Relaxed structures: Pm-3m MgPd(111) on P6/mmm VB2(10-11)

4 cells of MgPd(111) on 6 of VB2(10-11), with [1-21] along [10-1-2]; the film is strained by +3.1% and +0.8% in the plane and −0.9% along its normal. The learned potential PET-MAD placed the film on the substrate, for up to three pairs of terminations. DFT then relaxed up to 6 Å on each side of the interface, with the rest of the substrate held and the rest of the film rigid, and the same atoms of each slab alone.

The strained slab of Pm-3m MgPd(111) alone (28 Mg and 28 Pd atoms), relaxed in r2SCAN+rVV10:
56
Lattice="0 7.9332 0 -8.9568 0 0 0 0 25.6" pbc="T T F"
Pd -7.125 1.428 7.125
Pd -2.645 1.429 7.125
Pd -4.885 5.396 7.126
Pd -0.406 5.396 7.125
Mg -4.885 2.775 7.698
Mg -0.406 2.776 7.699
Mg -7.124 6.742 7.699
Mg -2.645 6.742 7.699
Pd -4.884 0.133 8.612
Pd -0.406 0.133 8.612
Pd -7.123 4.099 8.612
Pd -2.645 4.099 8.612
Mg -7.123 1.479 9.592
Mg -2.645 1.48 9.592
Mg -4.883 5.446 9.592
Mg -0.405 5.446 9.592
Pd -4.883 2.817 10.46
Pd -0.405 2.817 10.46
Pd -7.122 6.784 10.46
Pd -2.644 6.784 10.46
Mg -4.883 0.184 11.306
Mg -0.405 0.184 11.305
Mg -7.122 4.151 11.306
Mg -2.644 4.151 11.306
Pd -7.122 1.522 12.231
Pd -2.644 1.522 12.231
Pd -4.883 5.488 12.231
Pd -0.405 5.488 12.231
Mg -4.883 2.844 13.13
Mg -0.405 2.844 13.13
Mg -7.122 6.811 13.13
Mg -2.644 6.811 13.13
Pd -4.882 0.212 14.018
Pd -0.404 0.212 14.018
Pd -7.121 4.179 14.018
Pd -2.643 4.179 14.018
Mg -7.12 1.543 14.878
Mg -2.642 1.543 14.878
Mg -4.881 5.51 14.878
Mg -0.403 5.51 14.878
Pd -4.88 2.879 15.802
Pd -0.402 2.879 15.802
Pd -7.119 6.845 15.802
Pd -2.641 6.845 15.802
Mg -4.879 0.241 16.75
Mg -0.4 0.241 16.75
Mg -7.118 4.207 16.75
Mg -2.64 4.207 16.75
Pd -7.119 1.574 17.471
Pd -2.641 1.574 17.471
Pd -4.88 5.54 17.471
Pd -0.402 5.54 17.471
Mg -4.878 2.895 18.477
Mg -0.4 2.895 18.477
Mg -7.117 6.862 18.477
Mg -2.639 6.862 18.477

The interface (72 B, 28 Mg, 28 Pd and 36 V atoms), relaxed in r2SCAN+rVV10:
164
Lattice="0 7.9332 0 -8.9568 0 0 0 0 38.4" pbc="T T F"
B -8.956 1.213 7.556
B -5.97 1.213 7.556
B -2.985 1.213 7.556
B -7.463 5.179 7.556
B -4.477 5.179 7.556
B -1.492 5.179 7.556
B -7.464 1.85 7.981
B -4.478 1.85 7.981
B -1.493 1.85 7.981
V -5.971 3.562 7.978
V -2.986 3.562 7.978
V 0 3.562 7.978
B -5.971 5.816 7.981
B -2.985 5.816 7.981
B 0 5.816 7.981
V -7.464 7.529 7.978
V -4.479 7.529 7.978
V -1.493 7.529 7.978
B -7.464 2.905 9.479
B -4.478 2.905 9.479
B -1.493 2.905 9.479
B -5.971 6.872 9.479
B -2.985 6.872 9.479
B 0 6.872 9.479
V -5.97 1.208 9.851
V -2.985 1.208 9.851
V 0.001 1.208 9.851
V -7.463 5.175 9.851
V -4.478 5.175 9.851
V -1.492 5.175 9.851
B -5.971 3.472 10.141
B -2.985 3.472 10.141
B 0 3.472 10.141
B -7.464 7.438 10.141
B -4.478 7.438 10.141
B -1.493 7.438 10.141
B -7.464 0.622 11.453
B -4.479 0.622 11.453
B -1.493 0.622 11.453
B -5.972 4.589 11.453
B -2.986 4.589 11.453
B 0 4.589 11.453
V -7.464 2.877 11.775
V -4.478 2.877 11.775
V -1.493 2.877 11.775
V -5.971 6.844 11.775
V -2.986 6.844 11.775
V 0 6.844 11.775
B -5.971 1.175 12.101
B -2.986 1.175 12.101
B 0 1.175 12.101
B -7.464 5.141 12.101
B -4.478 5.141 12.101
B -1.493 5.141 12.101
B -5.971 2.298 13.409
B -2.986 2.298 13.409
B 0 2.298 13.409
B -7.464 6.265 13.409
B -4.478 6.265 13.409
B -1.493 6.265 13.409
V -7.465 0.597 13.725
V -4.481 0.598 13.711
V -1.489 0.597 13.72
V -8.956 4.564 13.725
V -5.975 4.563 13.719
V -2.983 4.564 13.711
B -7.466 2.854 14.075
B -4.481 2.858 14.056
B -1.487 2.856 14.065
B -8.955 6.821 14.076
B -5.977 6.823 14.064
B -2.982 6.825 14.057
B -8.954 0.017 15.385
B -5.979 0.015 15.372
B -2.983 0.012 15.36
B -7.467 3.983 15.384
B -4.48 3.979 15.359
B -1.484 3.982 15.372
V -2.979 2.285 15.646
V -4.484 6.252 15.642
V -8.953 2.289 15.703
V -5.978 2.286 15.681
V -7.467 6.255 15.701
V -1.486 6.253 15.683
B -4.485 0.583 16.009
B -1.488 0.581 16.038
B -5.976 4.548 16.035
B -2.978 4.55 16.01
B -7.466 0.583 16.061
B -8.954 4.549 16.062
B -7.464 1.701 17.436
B -4.483 1.655 17.438
B -1.492 1.676 17.44
B -5.971 5.639 17.442
B -2.98 5.621 17.442
B -8.956 5.669 17.435
V -4.461 3.927 17.506
V -3.003 7.892 17.512
V -7.457 3.94 17.584
V -1.504 3.925 17.559
V -5.958 7.891 17.556
V -0.006 7.907 17.585
B -3.008 2.318 17.829
B -4.459 6.285 17.815
B -5.935 2.29 18.014
B -1.528 6.253 18.024
B -0.02 2.253 18.131
B -7.441 6.221 18.123
Mg -7.248 1.462 19.726
Mg -0.178 5.433 19.724
Mg -2.339 1.495 19.767
Mg -5.027 5.468 19.778
Pd -5.021 2.838 20.118
Pd -2.38 6.816 20.144
Pd -0.277 2.954 20.328
Pd -7.131 6.909 20.317
Mg -4.775 0.216 21.217
Mg -2.622 4.178 21.226
Mg -0.348 0.182 21.41
Mg -7.041 4.151 21.395
Pd -7.032 1.524 22.282
Pd -2.59 1.565 22.287
Pd -4.801 5.535 22.292
Pd -0.356 5.488 22.283
Mg -4.807 2.901 23.027
Mg -2.584 6.867 23.034
Mg -0.346 2.875 23.086
Mg -7.042 6.844 23.082
Pd -4.811 0.29 24.009
Pd -2.578 4.253 24.01
Pd -0.334 0.256 24.062
Pd -7.054 4.225 24.057
Mg -7.053 1.619 24.92
Mg -2.574 1.619 24.92
Mg -4.814 5.586 24.92
Mg -0.335 5.586 24.92
Pd -4.814 2.942 25.819
Pd -0.335 2.942 25.819
Pd -7.053 6.908 25.819
Pd -2.574 6.908 25.819
Mg -4.813 0.313 26.731
Mg -0.335 0.313 26.731
Mg -7.052 4.28 26.731
Mg -2.574 4.28 26.731
Pd -7.052 1.648 27.58
Pd -2.574 1.648 27.58
Pd -4.813 5.614 27.58
Pd -0.334 5.614 27.58
Mg -4.813 2.981 28.446
Mg -0.334 2.981 28.446
Mg -7.052 6.948 28.446
Mg -2.574 6.948 28.446
Pd -4.81 0.355 29.455
Pd -0.332 0.355 29.455
Pd -7.049 4.322 29.455
Pd -2.571 4.322 29.455
Mg -7.049 1.684 30.319
Mg -2.571 1.684 30.319
Mg -4.81 5.65 30.319
Mg -0.331 5.65 30.319
Pd -4.81 3.034 30.922
Pd -0.332 3.034 30.922
Pd -7.05 7 30.922
Pd -2.571 7 30.922

The strained slab of Pm-3m MgPd(111) alone (28 Mg and 28 Pd atoms), relaxed in r2SCAN+rVV10:
56
Lattice="0 7.9332 0 -8.9568 0 0 0 0 25.6" pbc="T T F"
Mg -7.049 1.55 7.171
Mg -2.57 1.55 7.171
Mg -4.808 5.514 7.171
Mg -0.332 5.515 7.171
Pd -4.809 2.866 8.116
Pd -0.331 2.866 8.116
Pd -7.048 6.832 8.116
Pd -2.57 6.832 8.117
Mg -4.809 0.232 8.828
Mg -0.33 0.232 8.829
Mg -7.048 4.2 8.829
Mg -2.57 4.199 8.83
Pd -7.048 1.559 9.803
Pd -2.57 1.558 9.803
Pd -4.809 5.526 9.803
Pd -0.33 5.525 9.803
Mg -4.808 2.898 10.704
Mg -0.331 2.898 10.704
Mg -7.048 6.865 10.704
Mg -2.569 6.864 10.704
Pd -4.809 0.264 11.561
Pd -0.331 0.264 11.561
Pd -7.048 4.23 11.561
Pd -2.57 4.231 11.562
Mg -7.048 1.595 12.473
Mg -2.57 1.595 12.473
Mg -4.809 5.562 12.473
Mg -0.331 5.562 12.473
Pd -4.809 2.917 13.372
Pd -0.331 2.917 13.372
Pd -7.048 6.884 13.372
Pd -2.57 6.884 13.372
Mg -4.809 0.289 14.284
Mg -0.331 0.289 14.284
Mg -7.048 4.256 14.284
Mg -2.57 4.256 14.284
Pd -7.048 1.624 15.133
Pd -2.569 1.624 15.133
Pd -4.809 5.59 15.133
Pd -0.33 5.59 15.133
Mg -4.808 2.957 15.999
Mg -0.33 2.957 15.999
Mg -7.048 6.924 15.999
Mg -2.569 6.924 15.999
Pd -4.806 0.331 17.008
Pd -0.327 0.331 17.008
Pd -7.045 4.297 17.008
Pd -2.567 4.297 17.008
Mg -7.045 1.659 17.872
Mg -2.566 1.659 17.872
Mg -4.805 5.626 17.872
Mg -0.327 5.626 17.872
Pd -4.806 3.01 18.475
Pd -0.328 3.01 18.475
Pd -7.045 6.976 18.475
Pd -2.567 6.976 18.475
